Relaxed crystal structures

Sr2Pt7ZnP3 (I-4m2), relaxed in r2SCAN:
{"group": "I-4m2", "cell": {"a": 4.09, "c": 26.947}, "sites": [["Sr", "4e", 0, 0, 0.3357], ["Pt", "2a", 0, 0, 0], ["Pt", "4e", 0, 0, 0.2063], ["Pt", "4f", 0, 0.5, 0.0703], ["Pt", "4f", 0, 0.5, 0.5715], ["Zn", "2b", 0, 0, 0.5], ["P", "2c", 0, 0.5, 0.25], ["P", "4e", 0, 0, 0.1191]]}

Ca2Pt7ZnP3 (I-4m2), relaxed in r2SCAN:
{"group": "I-4m2", "cell": {"a": 4.018, "c": 26.811}, "sites": [["Ca", "4e", 0, 0, 0.3349], ["Pt", "2a", 0, 0, 0], ["Pt", "4e", 0, 0, 0.207], ["Pt", "4f", 0, 0.5, 0.0727], ["Pt", "4f", 0, 0.5, 0.5743], ["Zn", "2b", 0, 0, 0.5], ["P", "2c", 0, 0.5, 0.25], ["P", "4e", 0, 0, 0.122]]}

Ba2Pd7ZnP3 (I-4m2), relaxed in r2SCAN:
{"group": "I-4m2", "cell": {"a": 4.311, "c": 25.991}, "sites": [["Ba", "4e", 0, 0, 0.3396], ["Pd", "2a", 0, 0, 0], ["Pd", "4e", 0, 0, 0.2074], ["Pd", "4f", 0, 0.5, 0.0632], ["Pd", "4f", 0, 0.5, 0.5636], ["Zn", "2b", 0, 0, 0.5], ["P", "2c", 0, 0.5, 0.25], ["P", "4e", 0, 0, 0.1083]]}

Ca2Ni7ZnP3 (I-4m2), relaxed in r2SCAN:
{"group": "I-4m2", "cell": {"a": 3.865, "c": 23.807}, "sites": [["Ca", "4e", 0, 0, 0.3397], ["Ni", "2a", 0, 0, 0], ["Ni", "4e", 0, 0, 0.2084], ["Ni", "4f", 0, 0.5, 0.0644], ["Ni", "4f", 0, 0.5, 0.5651], ["Zn", "2b", 0, 0, 0.5], ["P", "2c", 0, 0.5, 0.25], ["P", "4e", 0, 0, 0.1145]]}

Pt3Zn (Pm-3m), relaxed in r2SCANh:
{"group": "Pm-3m", "cell": {"a": 3.886}, "sites": [["Zn", "1a", 0, 0, 0], ["Pt", "3c", 0, 0.5, 0.5]]}
